Relaxed structures from a DFT study of these cases:
- an O vacancy with added H near the interface of amorphous HfO2 on amorphous In2O3
- an O vacancy near the interface of amorphous HfO2 on amorphous In2O3

They can include metastable forms and reference structures, such as a clean host or a free molecule. Learned potentials proposed many of the starting structures, and made any amorphous part.

A periodic cell (HHf40In52O158, charge +1), relaxed in r2SCAN:
251
Lattice="11 0 0 0 11 0 0 0 26.2338" pbc="T T T"
O 10.867 9.488 0.023
Hf 7.692 8.138 0.23
O 5.806 9.475 0.247
Hf 5.54 5.512 0.339
O 9.496 7.149 0.278
O 10.971 4.559 0.421
O 3.847 6.478 0.513
In 9.81 0.229 0.643
O 1.047 0.84 0.566
O 7.718 0.859 0.739
In 1.769 5.7 0.654
O 2.707 3.691 1.005
O 2.771 9.703 1.111
In 5.72 0.347 1.4
In 0.749 2.899 1.415
In 4.28 8.307 1.433
O 3.773 1.283 1.609
O 6.459 7.191 1.633
O 8.645 9.339 1.675
O 9.885 1.98 1.895
In 10.708 8.344 1.924
In 7.92 2.884 2.054
O 5.553 4.624 2.107
O 1.513 7.295 2.102
In 2.112 0.161 2.468
O 6.095 2.029 2.634
In 4.181 3.079 2.719
O 1.016 4.79 2.885
O 8.252 4.768 2.965
O 0.183 10.204 3.077
O 5.615 10.175 3.227
O 1.359 1.968 3.287
O 4.238 7.516 3.405
In 7.478 9.196 3.355
In 6.498 5.94 3.455
In 10.138 5.34 3.61
In 2.347 6.461 3.815
O 10.028 7.463 3.754
In 10.269 1.435 3.924
O 8.233 2.032 4.101
O 3.492 4.519 4.187
O 7.158 7.578 4.502
O 2.668 10.569 4.505
In 6.331 0.963 4.577
O 4.346 2.002 4.656
O 10.424 3.433 4.747
In 1.566 3.618 4.662
In 4.224 9.054 4.867
O 7.896 10.46 4.938
In 0.783 9.601 5.052
O 2.232 8.061 5.304
O 6.416 5.001 5.412
In 8.295 3.578 5.555
O 1.268 5.598 5.57
O 10.701 0.478 5.699
O 9.222 5.489 5.668
In 8.956 7.519 5.66
In 4.791 3.716 5.829
In 3.195 0.873 6.142
O 6.681 2.382 6.241
O 5.087 10.682 6.167
O 1.824 2.557 6.435
O 10.358 8.899 6.478
O 4.615 7.906 6.647
In 8.982 10.551 6.675
In 10.759 4.95 7.015
In 2.626 6.735 7.008
In 6.021 6.332 7.15
O 4.179 5.194 7.246
O 7.577 7.891 7.188
O 9.631 3.112 7.423
In 0.325 1.589 7.535
O 4.201 2.33 7.476
O 1.875 10.89 7.609
In 5.993 1.359 7.896
In 5.718 9.322 7.886
O 1.568 5.025 8.136
O 7.396 10.756 8.087
O 10.079 6.471 8.296
O 10.117 0.109 8.402
In 2.964 3.61 8.551
O 7.285 5.139 8.589
O 1.696 7.703 8.587
In 0.374 9.28 8.582
O 4.704 10.938 9.024
In 8.267 7.167 9.088
O 5.947 7.634 9.117
In 8.698 3.493 9.34
O 1.503 2.161 9.361
In 2.659 0.339 9.604
O 6.627 2.372 9.62
In 0.698 6.074 9.707
O 9.563 8.859 9.692
O 10.45 4.368 9.981
In 8.622 10.803 9.997
O 4.046 4.184 10.188
In 6.037 4.478 10.177
O 1.34 9.985 10.452
O 9.334 1.804 10.631
In 5.579 0.808 10.881
O 6.683 10 10.862
In 0.356 2.883 11.082
O 7.926 7.302 11.188
In 5.684 7.995 11.171
O 3.599 1.126 11.339
O 7.84 4.262 11.294
O 3.576 7.432 11.257
O 0.469 7.152 11.449
O 1.674 4.721 11.537
O 5.739 5.889 11.739
In 9.697 8.268 11.806
In 2.004 8.604 11.866
In 3.656 5.417 11.953
O 9.049 10.288 12.062
In 8.287 2.585 12.422
O 6.732 1.195 12.518
O 0.966 1.602 12.74
In 7.678 5.855 12.742
O 10.234 3.679 12.874
In 0.225 5.508 12.934
In 3.043 2.243 13.027
O 4.454 3.706 13.121
O 5.843 8.672 13.197
In 7.209 10.251 13.202
In 10.516 0.006 13.307
O 0.214 9.05 13.295
O 9.508 6.795 13.407
O 3.125 9.08 13.56
O 9.278 1.571 14.015
O 7.223 3.525 14.158
O 1.603 3.942 14.237
O 3.985 6.096 14.158
O 3.667 1.02 14.587
Hf 0.129 2.666 14.604
O 6.719 6.049 14.58
O 0.79 6.451 14.724
Hf 4.539 8.105 14.712
O 8.758 9.294 14.69
Hf 5.408 4.344 14.792
In 2.257 10.439 14.842
O 6.912 0.364 15.132
O 0.512 0.556 15.134
Hf 10.456 8.035 15.113
Hf 2.438 5.533 15.502
Hf 7.951 2.237 15.599
O 9.69 3.657 15.65
O 1.21 8.828 15.728
O 3.596 3.883 15.937
O 6.182 8.446 15.857
Hf 4.982 0.621 16.126
O 3.895 9.774 16.072
O 5.908 2.624 16.23
O 9.243 6.558 16.271
O 3.354 7.199 16.334
Hf 7.155 6.857 16.442
Hf 8.11 10.092 16.474
O 9.14 0.863 16.595
O 0.891 2.449 16.622
O 5.702 5.376 16.703
O 10.087 9.448 16.935
Hf 9.392 4.761 17.282
Hf 0.089 0.745 17.386
O 1.728 5.082 17.356
Hf 2.277 8.517 17.39
O 8.035 3.253 17.466
O 6.283 10.743 17.475
O 3.712 1.199 17.578
Hf 2.566 3.169 17.616
O 7.87 8.395 17.753
O 1.593 10.449 17.808
Hf 6.234 4.001 17.992
O 0.656 7.508 18.141
O 7.643 5.633 18.252
O 4.394 3.44 18.553
O 10.601 4.457 18.784
Hf 9.925 8.636 18.823
O 8.514 10.381 18.858
O 1.528 1.658 18.979
O 10.107 1.532 19.061
Hf 6.602 9.673 19.105
Hf 3.048 0.209 19.215
O 3.187 9.089 19.199
Hf 1.199 5.825 19.353
O 5.837 7.846 19.359
O 2.126 3.91 19.621
O 3.121 6.327 19.554
O 9.03 7.22 19.919
O 5.005 10.737 19.885
Hf 0.238 2.936 20.122
O 6.119 4.461 20.087
Hf 7.125 6.402 20.212
O 10.588 9.898 20.268
Hf 8.91 0.625 20.448
Hf 4.091 3.64 20.523
Hf 4.026 7.701 20.504
O 7.187 1.793 20.605
O 0.471 7.371 20.644
H 0.984 0.07 20.726
O 3.663 1.672 20.774
O 7.184 10.227 21.062
O 0.268 4.891 21.186
O 1.814 10.778 21.156
O 9.582 2.487 21.345
O 8.414 5.117 21.278
O 5.461 6.664 21.504
Hf 5.617 0.751 21.555
Hf 7.426 3.485 21.84
Hf 9.867 6.49 21.843
Hf 0.825 8.952 21.788
O 1.095 2.446 21.98
O 3.189 4.699 21.966
O 7.789 7.575 22.014
O 2.774 8.087 22.054
O 5.354 2.829 22.162
O 9.325 0.107 22.373
O 9.998 8.488 22.643
O 4.193 10.891 22.707
Hf 2.494 1.117 22.881
Hf 8.028 9.547 22.886
Hf 1.312 4.452 23.009
O 6.443 4.787 23.184
O 0.67 6.482 23.17
Hf 10.222 1.78 23.293
Hf 6.463 6.807 23.387
O 6.746 0.316 23.491
O 8.203 2.76 23.51
Hf 4.426 4.41 23.617
O 6.136 8.837 23.628
O 0.826 0.593 23.823
O 2.983 2.831 23.838
O 9.232 6.249 23.904
O 1.133 9.02 23.859
O 10.758 3.646 23.999
O 4.546 6.444 23.971
Hf 2.607 7.298 24.051
O 2.497 5.221 24.486
Hf 5.01 10.297 24.547
Hf 10.451 7.854 24.715
O 8.562 8.997 24.8
O 3.145 0.457 24.881
O 3.497 8.927 24.924
O 9.355 1.099 25.016
Hf 7.43 1.766 25.115
In 9.396 4.729 25.342
O 6.878 6.552 25.416
O 4.976 3.898 25.508
O 5.484 1.13 25.582
O 1.239 7.307 25.62
Hf 1.764 10.124 25.569
In 3.564 2.261 25.91
O 7.841 3.569 26.18

A periodic cell (HHf40In52O158, net moment 1 μB), relaxed in r2SCAN:
251
Lattice="11 0 0 0 11 0 0 0 26.2338" pbc="T T T"
O 7.773 3.736 0.008
O 10.879 9.527 0.014
O 9.518 7.173 0.247
Hf 7.697 8.173 0.202
O 5.807 9.465 0.301
O 0.004 4.619 0.42
Hf 5.72 5.45 0.354
In 1.858 5.716 0.495
O 3.993 6.414 0.472
In 9.817 0.266 0.626
O 1.046 0.867 0.575
O 7.715 0.928 0.75
O 2.716 3.713 0.992
O 2.768 9.716 1.09
In 4.226 8.273 1.347
In 5.712 0.35 1.415
In 0.758 2.95 1.433
O 3.767 1.299 1.604
O 6.636 7.093 1.626
O 8.673 9.382 1.648
O 9.904 2.014 1.897
In 10.751 8.326 1.879
O 1.575 7.251 2.032
In 7.92 2.87 2.071
O 5.588 4.595 2.143
In 2.117 0.168 2.454
O 6.093 2.019 2.661
In 4.185 3.075 2.72
O 1.015 4.762 2.923
O 0.222 10.167 3.08
O 8.239 4.678 3.153
O 5.666 10.174 3.249
O 1.369 1.964 3.299
O 4.295 7.491 3.337
In 7.536 9.183 3.333
In 6.474 5.954 3.478
In 10.16 5.34 3.641
O 10.018 7.457 3.71
In 2.375 6.42 3.763
In 10.297 1.412 3.92
O 8.259 1.941 4.084
O 3.496 4.519 4.194
O 7.152 7.595 4.512
O 2.714 10.535 4.481
In 6.352 0.924 4.566
O 4.337 1.998 4.652
In 1.568 3.604 4.69
O 10.422 3.408 4.768
In 4.279 9.024 4.822
O 7.93 10.395 4.966
In 0.833 9.576 5.056
O 2.277 8.013 5.25
O 6.401 5.015 5.427
In 8.29 3.59 5.45
O 1.25 5.584 5.576
In 8.951 7.522 5.649
O 10.735 0.442 5.694
O 9.237 5.496 5.698
In 4.799 3.698 5.828
In 3.218 0.845 6.12
O 5.143 10.683 6.142
O 6.695 2.393 6.186
O 1.843 2.525 6.447
O 10.393 8.851 6.473
O 4.647 7.891 6.617
In 9.025 10.525 6.683
In 10.746 4.911 7.045
In 2.624 6.686 6.974
In 6.023 6.304 7.164
O 7.596 7.862 7.215
O 4.18 5.168 7.26
O 9.642 3.056 7.414
In 0.341 1.545 7.538
O 4.229 2.301 7.463
O 1.901 10.829 7.547
In 6.027 1.308 7.806
In 5.772 9.275 7.862
O 1.576 4.959 8.13
O 7.436 10.727 8.097
O 10.16 0.041 8.415
O 10.095 6.429 8.36
In 2.964 3.541 8.55
O 7.291 5.108 8.587
O 1.71 7.629 8.567
In 0.359 9.178 8.586
O 4.728 10.882 8.934
In 8.265 7.109 9.116
O 5.937 7.586 9.125
In 8.711 3.421 9.324
O 1.532 2.068 9.362
In 2.674 0.222 9.537
O 6.644 2.338 9.538
In 0.735 5.987 9.732
O 9.545 8.822 9.728
O 10.487 4.251 9.956
In 8.65 10.751 10.038
In 6.035 4.428 10.148
O 4.053 4.072 10.209
O 1.367 9.881 10.405
O 9.316 1.728 10.628
In 5.617 0.773 10.743
O 6.652 9.943 10.851
In 0.382 2.785 11.104
O 7.91 7.235 11.219
In 5.654 7.931 11.182
O 3.648 0.946 11.266
O 7.831 4.199 11.265
O 3.545 7.381 11.305
O 0.423 7.104 11.441
O 1.674 4.708 11.492
O 5.722 5.82 11.735
In 9.67 8.232 11.829
In 1.949 8.555 11.906
In 3.647 5.354 11.96
O 8.93 10.21 12.172
In 8.285 2.527 12.408
O 6.64 1.222 12.459
In 7.662 5.755 12.746
O 1.117 1.705 12.799
O 10.199 3.622 12.837
In 3.181 2.052 12.937
In 0.237 5.438 12.916
O 4.377 3.67 13.156
O 5.772 8.635 13.21
In 7.013 10.282 13.164
O 0.183 8.975 13.322
O 9.501 6.714 13.418
O 3.042 8.998 13.627
In 10.135 10.688 13.813
O 9.247 1.534 14.015
O 7.173 3.469 14.132
O 4.042 6.063 14.221
O 1.412 4.113 14.313
O 3.697 0.887 14.56
Hf 0.147 2.603 14.565
O 6.762 5.989 14.599
O 0.923 6.61 14.573
Hf 5.382 4.319 14.815
Hf 4.498 8.076 14.776
O 8.871 9.252 14.851
In 2.196 10.38 14.869
O 6.886 0.277 15.141
Hf 10.38 7.767 15.11
O 0.504 0.519 15.177
Hf 2.41 5.525 15.5
Hf 7.909 2.182 15.595
O 9.639 3.523 15.621
O 3.559 3.879 15.931
O 6.15 8.37 15.908
O 0.991 8.866 15.946
O 9.287 6.309 16.129
O 3.782 9.733 16.141
Hf 4.888 0.597 16.21
O 5.865 2.575 16.234
O 3.207 7.264 16.288
Hf 7.184 6.802 16.454
O 9.091 0.84 16.611
O 0.899 2.437 16.582
Hf 8.04 10.078 16.632
O 5.685 5.336 16.721
O 10.265 9.782 17.14
Hf 9.396 4.621 17.259
O 1.636 5.098 17.308
Hf 0.103 0.732 17.473
O 3.57 1.231 17.542
O 7.998 3.164 17.471
O 8.288 8.229 17.486
O 6.158 10.604 17.475
Hf 2.527 3.195 17.623
Hf 2.394 8.491 17.636
Hf 6.224 3.954 18.004
O 0.513 7.506 18.067
O 1.579 10.388 18.093
O 7.699 5.561 18.205
O 4.378 3.416 18.576
O 10.588 4.46 18.796
Hf 9.947 8.636 18.873
O 8.257 10.28 18.882
O 1.503 1.789 18.986
O 10.065 1.565 19.05
O 2.88 6.901 19.133
O 5.99 7.766 19.122
O 3.673 9.327 19.081
Hf 1.121 5.923 19.31
Hf 6.233 9.773 19.315
Hf 2.979 0.322 19.399
O 2.168 4.088 19.608
O 5.056 0.346 19.807
O 9.043 7.192 19.911
Hf 0.214 2.993 20.15
O 6.141 4.476 20.055
Hf 7.154 6.415 20.124
O 10.416 10 20.299
Hf 8.891 0.612 20.43
Hf 4.085 3.702 20.541
Hf 4.09 7.785 20.511
O 0.433 7.555 20.592
O 7.235 1.908 20.661
O 3.51 1.846 20.943
H 5.194 9.233 20.966
O 7.15 10.388 21.132
O 0.268 4.999 21.169
O 1.941 10.787 21.195
O 9.585 2.545 21.349
O 8.431 5.196 21.316
O 5.473 6.649 21.384
Hf 5.656 0.917 21.632
Hf 0.808 9.193 21.731
Hf 9.874 6.601 21.838
Hf 7.464 3.573 21.863
O 3.194 4.837 21.935
O 1.062 2.557 22.008
O 7.764 7.684 21.98
O 2.744 8.109 21.95
O 5.374 2.941 22.185
O 9.293 0.203 22.399
O 9.986 8.592 22.655
O 4.261 0.015 22.757
Hf 2.467 1.141 22.816
Hf 8.04 9.619 22.906
Hf 1.305 4.516 22.995
O 6.436 4.875 23.207
O 0.668 6.546 23.16
Hf 10.22 1.862 23.292
Hf 6.432 6.89 23.319
O 6.789 0.411 23.593
O 8.207 2.869 23.558
Hf 4.418 4.488 23.614
O 6.169 8.914 23.682
O 0.79 0.657 23.808
O 2.983 2.904 23.802
O 4.502 6.55 23.822
O 1.154 9.106 23.803
O 9.243 6.337 23.897
Hf 2.595 7.387 23.948
O 10.752 3.745 24.005
O 2.496 5.301 24.491
Hf 5.015 10.364 24.552
Hf 10.466 7.928 24.682
O 8.6 9.088 24.821
O 3.12 0.506 24.87
O 3.509 8.973 24.897
O 9.357 1.224 25.053
Hf 7.418 1.837 25.126
In 9.405 4.824 25.356
O 6.861 6.636 25.351
O 4.995 3.926 25.482
Hf 1.766 10.16 25.545
O 5.471 1.167 25.629
O 1.282 7.413 25.584
In 3.555 2.299 25.879

A periodic cell (HHf40In52O158, charge +1), relaxed in r2SCAN:
251
Lattice="11 0 0 0 11 0 0 0 26.2338" pbc="T T T"
O 7.743 3.73 0
O 9.528 7.085 0.213
Hf 7.718 8.131 0.166
Hf 5.677 5.373 0.259
O 5.877 9.467 0.278
O 0.012 4.542 0.358
In 1.84 5.642 0.519
O 3.953 6.358 0.467
O 1.053 0.783 0.619
In 9.845 0.236 0.663
O 7.713 0.894 0.827
O 2.696 3.639 1.012
O 2.808 9.62 1.183
In 4.347 8.213 1.311
In 5.687 0.336 1.428
In 0.729 2.894 1.433
O 3.741 1.249 1.627
O 6.529 7.142 1.571
O 8.691 9.331 1.611
O 9.878 2 1.942
In 10.742 8.284 1.855
O 1.509 7.159 2.034
In 7.884 2.873 2.052
O 5.591 4.579 2.079
In 2.106 0.13 2.492
O 6.068 2.008 2.68
In 4.183 3.063 2.685
O 0.937 4.676 2.889
O 0.215 10.107 3.044
O 8.179 4.696 3.168
O 1.308 1.919 3.329
O 4.321 7.434 3.343
In 7.52 9.245 3.282
O 5.62 10.168 3.254
In 6.31 6.036 3.424
In 10.125 5.352 3.602
In 2.383 6.406 3.725
O 9.995 7.452 3.684
In 10.242 1.482 3.99
O 8.213 2.01 4.108
O 3.484 4.518 4.131
O 7.106 7.646 4.434
O 2.675 10.552 4.531
In 6.317 0.952 4.611
In 1.582 3.577 4.637
O 4.304 2.014 4.66
In 4.258 9.041 4.791
O 10.398 3.464 4.904
O 7.924 10.447 4.923
In 0.777 9.558 5.015
O 2.258 8.026 5.174
In 8.113 3.745 5.315
O 6.308 5.091 5.382
O 1.27 5.593 5.491
In 8.881 7.575 5.564
O 10.717 0.457 5.715
O 9.177 5.556 5.673
In 4.753 3.718 5.822
O 5.103 10.701 6.142
In 3.202 0.869 6.155
O 6.66 2.462 6.225
O 1.835 2.565 6.437
O 10.341 8.862 6.444
O 4.587 7.939 6.616
In 8.989 10.544 6.675
In 10.763 4.839 6.833
In 2.607 6.726 6.883
O 7.556 7.928 7.145
O 4.113 5.214 7.193
In 5.956 6.361 7.177
O 4.201 2.348 7.491
In 0.332 1.611 7.565
O 1.887 10.915 7.638
O 9.804 3.134 7.658
In 5.692 9.395 7.848
In 6.035 1.455 7.942
O 1.498 5.008 8.079
O 7.407 10.813 8.081
O 10.118 0.112 8.411
O 1.566 7.707 8.374
In 2.942 3.64 8.543
O 9.82 5.994 8.473
In 0.439 9.405 8.55
O 7.197 5.189 8.586
In 8.184 7.241 9.047
O 4.71 10.968 9.023
O 5.927 7.721 9.092
O 1.522 2.161 9.38
In 9.041 3.985 9.417
In 0.64 6.193 9.529
In 2.709 0.37 9.641
O 9.626 8.807 9.6
O 6.496 2.334 9.745
In 8.631 10.882 9.998
O 4.045 4.372 10.087
In 6.069 4.391 10.174
O 1.425 9.941 10.42
O 10.748 4.537 10.531
O 9.412 1.893 10.608
In 5.532 0.837 10.95
O 6.684 10.042 10.867
In 0.426 2.649 11.177
O 7.942 7.36 11.157
In 5.702 8.012 11.161
O 7.944 4.296 11.253
O 3.615 7.429 11.299
O 3.561 1.169 11.414
O 0.634 7.074 11.378
O 5.803 5.882 11.695
In 9.79 8.244 11.674
In 2.056 8.617 11.913
O 1.991 4.181 11.976
In 3.738 5.403 11.959
O 9.083 10.258 12.016
In 8.359 2.585 12.411
O 6.789 1.222 12.52
In 0.259 5.326 12.661
In 7.703 5.879 12.688
O 0.948 1.426 12.872
O 10.287 3.535 12.996
In 2.983 2.403 13.094
O 4.602 3.696 13.117
In 7.215 10.274 13.148
O 9.587 6.707 13.247
O 5.853 8.691 13.187
O 0.231 8.969 13.172
In 10.443 10.88 13.458
O 3.117 9.133 13.637
O 9.213 1.48 14.055
O 7.293 3.558 14.143
O 4.058 6.127 14.154
O 0.898 6.342 14.435
O 1.648 3.744 14.529
O 6.812 6.095 14.549
O 3.622 1.115 14.699
Hf 0.116 2.559 14.708
Hf 4.569 8.163 14.729
O 8.897 9.27 14.679
Hf 5.489 4.382 14.757
Hf 10.501 7.799 14.874
In 2.252 10.489 14.959
O 6.857 0.308 15.135
O 0.442 0.482 15.26
Hf 2.474 5.536 15.435
Hf 7.919 2.22 15.596
O 9.685 3.597 15.684
O 1.073 8.737 15.675
O 6.278 8.498 15.841
O 3.71 3.959 15.907
O 3.97 9.792 16.071
Hf 4.947 0.649 16.214
O 5.912 2.629 16.217
O 9.311 6.551 16.197
O 3.328 7.244 16.3
Hf 7.218 6.872 16.401
Hf 8.095 10.059 16.403
O 9.034 0.86 16.639
O 5.752 5.45 16.671
O 0.844 2.359 16.824
O 10.081 9.689 17.155
Hf 9.407 4.736 17.274
O 1.745 5.095 17.29
Hf 2.631 3.168 17.442
Hf 2.157 8.464 17.36
Hf 10.975 0.639 17.483
O 8.016 3.277 17.464
O 3.623 1.227 17.646
O 1.693 10.438 17.622
O 6.403 10.793 17.572
O 7.934 8.433 17.764
Hf 6.234 4.058 17.973
O 0.604 7.403 18.125
O 7.697 5.679 18.199
O 4.376 3.537 18.475
O 10.571 4.428 18.797
Hf 9.894 8.567 18.8
O 9.843 1.53 19.077
O 3.014 8.881 19.234
Hf 6.585 9.69 19.197
Hf 2.849 0.072 19.296
O 1.174 1.231 19.285
Hf 1.179 5.732 19.349
O 5.827 7.855 19.355
O 8.579 10.115 19.415
O 2.009 3.711 19.484
O 3.205 5.986 19.663
O 4.853 10.656 19.794
O 9.144 7.076 19.896
O 6.113 4.567 20.001
O 0.07 9.77 20.033
H 0.266 10.724 19.963
Hf 0.136 2.842 20.131
Hf 7.181 6.415 20.162
Hf 3.961 3.817 20.417
Hf 8.617 0.836 20.516
O 6.978 1.991 20.488
Hf 4.031 7.539 20.464
O 3.594 1.762 20.566
O 0.617 7.293 20.663
O 0.264 4.844 21.187
O 6.921 10.484 21.204
Hf 5.346 0.938 21.289
O 9.445 2.593 21.367
O 8.337 5.195 21.383
O 2.107 10.641 21.355
O 5.504 6.589 21.485
Hf 9.933 6.513 21.829
Hf 1.069 8.935 21.77
Hf 7.324 3.569 21.875
O 7.779 7.706 21.905
O 0.984 2.403 22.025
O 5.202 3.007 22.036
O 3.059 4.698 21.994
O 2.912 7.95 22.083
O 9.304 0.133 22.274
O 10.115 8.525 22.557
O 4.401 0.183 22.824
Hf 2.365 1.023 22.901
Hf 8.024 9.588 22.89
Hf 1.254 4.41 23.049
O 0.655 6.449 23.236
Hf 10.151 1.794 23.318
O 6.436 4.744 23.297
Hf 6.528 6.793 23.32
O 8.016 2.591 23.452
Hf 4.379 4.371 23.589
O 6.116 8.781 23.608
O 2.898 2.803 23.843
O 9.188 6.31 23.838
O 1.266 9.011 23.832
O 0.714 0.587 23.875
O 4.587 6.391 23.932
O 7.005 0.085 23.987
O 10.598 3.693 23.965
Hf 2.703 7.266 24.074
O 2.48 5.201 24.535
Hf 10.508 7.864 24.632
Hf 5.083 10.293 24.561
O 8.632 8.939 24.735
O 3.091 0.355 24.881
O 3.603 8.849 25.007
O 9.385 1.248 25.123
Hf 7.392 1.729 25.173
In 9.362 4.857 25.393
O 6.918 6.554 25.362
O 4.932 3.822 25.472
O 5.422 1.137 25.646
O 1.31 7.386 25.63
Hf 1.813 9.995 25.645
In 3.496 2.196 25.884
O 10.864 9.467 26.218

A periodic cell (HHf40In52O158, net moment 1 μB), relaxed in r2SCAN:
251
Lattice="11 0 0 0 11 0 0 0 26.2338" pbc="T T T"
O 9.508 7.129 0.242
Hf 7.706 8.124 0.196
O 5.833 9.475 0.247
Hf 5.553 5.472 0.264
O 10.952 4.553 0.382
O 3.858 6.443 0.465
O 1.024 0.817 0.572
In 1.776 5.661 0.57
In 9.815 0.221 0.659
O 7.703 0.872 0.757
O 2.679 3.669 0.974
O 2.768 9.669 1.115
In 5.691 0.351 1.396
In 0.717 2.894 1.404
In 4.296 8.277 1.366
O 3.741 1.277 1.587
O 6.448 7.171 1.561
O 8.659 9.346 1.62
O 9.86 1.993 1.915
In 10.728 8.319 1.866
In 7.883 2.884 2.031
O 5.551 4.613 2.049
O 1.512 7.226 2.04
In 2.091 0.151 2.458
O 6.066 2.027 2.639
In 4.173 3.078 2.677
O 0.946 4.725 2.864
O 0.182 10.159 3.029
O 8.157 4.719 3.133
O 5.585 10.181 3.217
O 1.304 1.948 3.291
In 7.491 9.283 3.302
In 6.294 6.045 3.422
O 4.293 7.457 3.362
In 10.107 5.362 3.578
In 2.355 6.438 3.744
O 10.008 7.465 3.687
In 10.231 1.488 3.971
O 8.2 2.037 4.087
O 3.476 4.533 4.123
O 7.114 7.651 4.415
O 2.653 10.581 4.501
In 6.299 0.981 4.604
O 4.308 2.029 4.644
In 1.571 3.598 4.62
In 4.228 9.064 4.81
O 10.393 3.483 4.861
O 7.891 10.488 4.932
In 0.758 9.594 5.01
O 2.233 8.058 5.194
In 8.107 3.758 5.314
O 6.301 5.105 5.377
O 1.274 5.605 5.501
In 8.883 7.588 5.562
O 10.703 0.486 5.711
O 9.175 5.565 5.662
In 4.742 3.736 5.82
In 3.19 0.886 6.147
O 5.075 10.706 6.132
O 6.655 2.477 6.227
O 1.828 2.585 6.423
O 10.33 8.889 6.451
O 4.573 7.947 6.628
In 8.975 10.569 6.68
In 10.76 4.867 6.837
In 2.605 6.751 6.902
O 7.55 7.936 7.139
O 4.109 5.224 7.208
In 5.955 6.373 7.184
O 4.196 2.36 7.487
In 0.327 1.637 7.569
O 1.878 10.944 7.645
O 9.803 3.163 7.662
In 5.676 9.416 7.849
In 6.036 1.483 7.959
O 1.491 5.031 8.098
O 7.394 10.828 8.095
O 10.109 0.141 8.418
O 1.566 7.731 8.402
In 2.945 3.664 8.539
O 9.819 6.014 8.483
In 0.432 9.431 8.547
O 7.2 5.202 8.608
In 8.185 7.272 9.048
O 4.706 10.991 9.041
O 5.933 7.742 9.094
O 1.518 2.194 9.398
In 9.038 4.015 9.431
In 0.632 6.218 9.548
In 2.704 0.401 9.648
O 9.631 8.828 9.618
O 6.497 2.35 9.772
In 8.628 10.9 10.004
O 4.038 4.36 10.112
In 6.068 4.405 10.193
O 1.407 9.978 10.429
O 9.417 1.92 10.636
O 10.737 4.575 10.572
O 6.676 10.054 10.895
In 5.532 0.849 10.972
In 0.427 2.682 11.198
O 7.947 7.387 11.161
In 5.693 8.038 11.155
O 7.943 4.322 11.294
O 3.607 7.442 11.267
O 3.556 1.18 11.44
O 0.63 7.094 11.409
O 5.797 5.91 11.694
In 9.793 8.266 11.7
In 2.057 8.636 11.886
O 1.978 4.212 12.046
In 3.732 5.425 11.954
O 9.082 10.273 12.023
In 8.354 2.602 12.429
O 6.791 1.225 12.55
In 0.225 5.37 12.709
In 7.696 5.937 12.695
O 0.953 1.436 12.901
O 10.302 3.549 13.041
In 2.99 2.431 13.098
O 4.622 3.707 13.117
O 5.874 8.671 13.198
O 0.238 8.997 13.219
In 7.224 10.27 13.176
O 9.578 6.765 13.298
In 10.433 10.902 13.457
O 3.159 9.15 13.58
O 9.212 1.487 14.066
O 4.03 6.14 14.124
O 7.302 3.536 14.194
O 0.86 6.359 14.512
O 1.658 3.729 14.609
O 6.786 6.088 14.55
O 3.604 1.135 14.711
Hf 0.121 2.555 14.731
Hf 4.571 8.147 14.713
O 8.857 9.285 14.698
Hf 5.504 4.38 14.761
In 2.249 10.501 14.851
Hf 10.498 7.882 14.969
O 6.85 0.3 15.166
O 0.447 0.48 15.284
Hf 2.475 5.555 15.432
Hf 7.912 2.184 15.614
O 9.707 3.559 15.731
O 1.169 8.771 15.655
O 3.745 3.985 15.903
O 6.239 8.467 15.851
O 3.889 9.781 16.076
Hf 4.935 0.638 16.22
O 9.294 6.515 16.208
O 5.902 2.596 16.251
O 3.38 7.21 16.307
Hf 7.208 6.859 16.427
Hf 8.086 10.037 16.48
O 9.06 0.817 16.626
O 5.773 5.416 16.69
O 0.897 2.286 16.926
O 10.12 9.54 17.048
Hf 9.392 4.728 17.285
O 1.773 5.081 17.299
Hf 2.257 8.517 17.326
Hf 2.664 3.181 17.418
Hf 10.958 0.573 17.466
O 8.018 3.238 17.477
O 6.266 10.711 17.534
O 3.631 1.193 17.707
O 7.913 8.361 17.749
O 1.653 10.419 17.789
Hf 6.25 4.024 17.988
O 0.689 7.44 18.097
O 7.693 5.636 18.244
O 4.397 3.49 18.493
O 10.597 4.484 18.784
Hf 10.002 8.6 18.853
O 8.511 10.325 18.933
O 9.937 1.628 19.019
Hf 6.605 9.62 19.14
O 3.165 8.912 19.189
Hf 1.227 5.761 19.305
O 5.843 7.781 19.346
Hf 3.019 0.022 19.366
O 1.204 1.151 19.506
O 2.06 3.645 19.471
O 3.19 6.041 19.631
H 0.705 0.408 19.934
O 9.057 7.204 19.924
O 4.975 10.605 19.944
Hf 0.152 2.922 20.132
O 6.136 4.454 20.06
Hf 7.165 6.377 20.203
O 10.729 9.936 20.163
Hf 8.831 0.668 20.439
Hf 4.045 3.622 20.455
Hf 4.034 7.539 20.489
O 7.149 1.814 20.578
O 0.519 7.367 20.582
O 3.704 1.64 20.713
O 7.155 10.255 21.084
O 0.319 4.868 21.15
O 8.435 5.119 21.294
O 2.088 10.593 21.302
O 9.531 2.522 21.367
Hf 5.593 0.753 21.538
O 5.498 6.6 21.505
Hf 0.932 9 21.729
Hf 7.424 3.49 21.845
Hf 9.915 6.508 21.82
O 3.157 4.63 21.939
O 1.047 2.417 22.005
O 7.793 7.598 21.981
O 2.82 7.938 22.039
O 5.339 2.847 22.125
O 9.33 0.11 22.325
O 10.039 8.51 22.592
Hf 2.441 1.016 22.839
O 4.274 10.945 22.768
Hf 8.047 9.546 22.878
Hf 1.307 4.401 23.007
O 6.467 4.755 23.2
O 0.651 6.434 23.171
Hf 10.211 1.761 23.301
Hf 6.506 6.782 23.37
O 6.802 0.288 23.545
O 8.181 2.735 23.515
Hf 4.431 4.356 23.57
O 6.155 8.806 23.637
O 0.789 0.554 23.84
O 2.976 2.785 23.804
O 1.19 8.99 23.814
O 9.207 6.269 23.861
O 10.722 3.64 23.988
O 4.581 6.391 23.964
Hf 2.644 7.263 24.033
O 2.502 5.189 24.47
Hf 5.036 10.278 24.554
Hf 10.474 7.85 24.66
O 8.586 8.98 24.771
O 3.122 0.403 24.874
O 3.534 8.879 24.932
O 9.349 1.089 25.032
Hf 7.417 1.742 25.115
In 9.369 4.748 25.312
O 6.921 6.518 25.388
O 4.962 3.85 25.466
O 5.466 1.116 25.583
O 1.255 7.312 25.589
Hf 1.772 10.068 25.561
In 3.522 2.231 25.865
O 7.813 3.595 26.179
O 10.865 9.472 26.21
